Relaxed structures: In2TeSe

In In2TeSe, one In atom in 16 (next to 1 In and 3 Te) was replaced by Zn or Ga. All runs used one cell of 32 atoms, in which the atoms and the lattice relaxed.

In2TeSe (P-6m2), relaxed in r2SCAN+D3(BJ) (VASP):
{"group": "P-6m2", "cell": {"a": 4.174, "c": 17.316}, "sites": [["In", "2g", 0, 0, 0.08], ["In", "2h", "1/3", "2/3", 0.4193], ["Se", "2g", 0, 0, 0.3511], ["Te", "2i", "2/3", "1/3", 0.1639]]}

Zn substituting for In (next to 1 In and 3 Te) in In2TeSe (P-6m2), 1 in 16, spin-polarized, relaxed in r2SCAN+D3(BJ) (VASP):
{"group": "P3m1", "cell": {"a": 8.367, "c": 16.887}, "sites": [["In", "1a", 0, 0, 0.9355], ["In", "1c", "2/3", "1/3", 0.4158], ["In", "1c", "2/3", "1/3", 0.5814], ["In", "3d", 0.167, 0.3339, 0.5817], ["In", "3d", 0.1671, 0.3341, 0.4161], ["In", "3d", 0.5006, 0.0012, 0.9178], ["In", "3d", 0.5008, 0.0015, 0.0817], ["Se", "1a", 0, 0, 0.3477], ["Se", "1a", 0, 0, 0.6504], ["Se", "3d", 0.5001, 0.0002, 0.3467], ["Se", "3d", 0.5003, 0.0006, 0.6512], ["Te", "1b", "1/3", "2/3", 0.1651], ["Te", "1b", "1/3", "2/3", 0.8334], ["Te", "3d", 0.3231, 0.1615, 0.1608], ["Te", "3d", 0.3235, 0.1617, 0.8374], ["Zn", "1a", 0, 0, 0.0903]]}

Zn substituting for In (next to 1 In and 3 Te) in In2TeSe (P-6m2), 1 in 16, spin-polarized, relaxed in rev-vdW-DF2 (VASP):
{"group": "P3m1", "cell": {"a": 8.455, "c": 16.732}, "sites": [["In", "1a", 0, 0, 0.9354], ["In", "1c", "2/3", "1/3", 0.4143], ["In", "1c", "2/3", "1/3", 0.5831], ["In", "3d", 0.167, 0.334, 0.5835], ["In", "3d", 0.1672, 0.3343, 0.4146], ["In", "3d", 0.5009, 0.0017, 0.0827], ["In", "3d", 0.501, 0.0019, 0.9157], ["Se", "1a", 0, 0, 0.3448], ["Se", "1a", 0, 0, 0.6536], ["Se", "3d", 0.5001, 0.0002, 0.3436], ["Se", "3d", 0.5003, 0.0007, 0.6545], ["Te", "1b", "1/3", "2/3", 0.1678], ["Te", "1b", "1/3", "2/3", 0.8302], ["Te", "3d", 0.3222, 0.1611, 0.834], ["Te", "3d", 0.3238, 0.1619, 0.1641], ["Zn", "1a", 0, 0, 0.093]]}

Ga substituting for In (next to 1 In and 3 Te) in In2TeSe (P-6m2), 1 in 16, relaxed in r2SCAN+D3(BJ) (VASP):
{"group": "P3m1", "cell": {"a": 8.318, "c": 17.264}, "sites": [["Ga", "1a", 0, 0, 0.0833], ["In", "1a", 0, 0, 0.9309], ["In", "1c", "2/3", "1/3", 0.419], ["In", "1c", "2/3", "1/3", 0.5805], ["In", "3d", 0.0037, 0.5019, 0.9194], ["In", "3d", 0.0057, 0.5028, 0.0792], ["In", "3d", 0.1669, 0.3337, 0.5805], ["In", "3d", 0.1669, 0.3338, 0.4187], ["Se", "1a", 0, 0, 0.3503], ["Se", "1a", 0, 0, 0.649], ["Se", "3d", 0.5002, 0.0004, 0.6496], ["Se", "3d", 0.5003, 0.0007, 0.3497], ["Te", "1b", "1/3", "2/3", 0.1675], ["Te", "1b", "1/3", "2/3", 0.8324], ["Te", "3d", 0.3218, 0.1609, 0.1591], ["Te", "3d", 0.3264, 0.1632, 0.8395]]}

Ga substituting for In (next to 1 In and 3 Te) in In2TeSe (P-6m2), 1 in 16, relaxed in rev-vdW-DF2 (VASP):
{"group": "P3m1", "cell": {"a": 8.421, "c": 16.956}, "sites": [["Ga", "1a", 0, 0, 0.0855], ["In", "1a", 0, 0, 0.9288], ["In", "1c", "2/3", "1/3", 0.4169], ["In", "1c", "2/3", "1/3", 0.5828], ["In", "3d", 0.0027, 0.5013, 0.9171], ["In", "3d", 0.0046, 0.5023, 0.0812], ["In", "3d", 0.1669, 0.3337, 0.5829], ["In", "3d", 0.1669, 0.3338, 0.4166], ["Se", "1a", 0, 0, 0.3464], ["Se", "1a", 0, 0, 0.6531], ["Se", "3d", 0.5003, 0.0005, 0.6537], ["Se", "3d", 0.5003, 0.0007, 0.3457], ["Te", "1b", "1/3", "2/3", 0.1709], ["Te", "1b", "1/3", "2/3", 0.8288], ["Te", "3d", 0.3218, 0.1609, 0.1634], ["Te", "3d", 0.3262, 0.1631, 0.835]]}
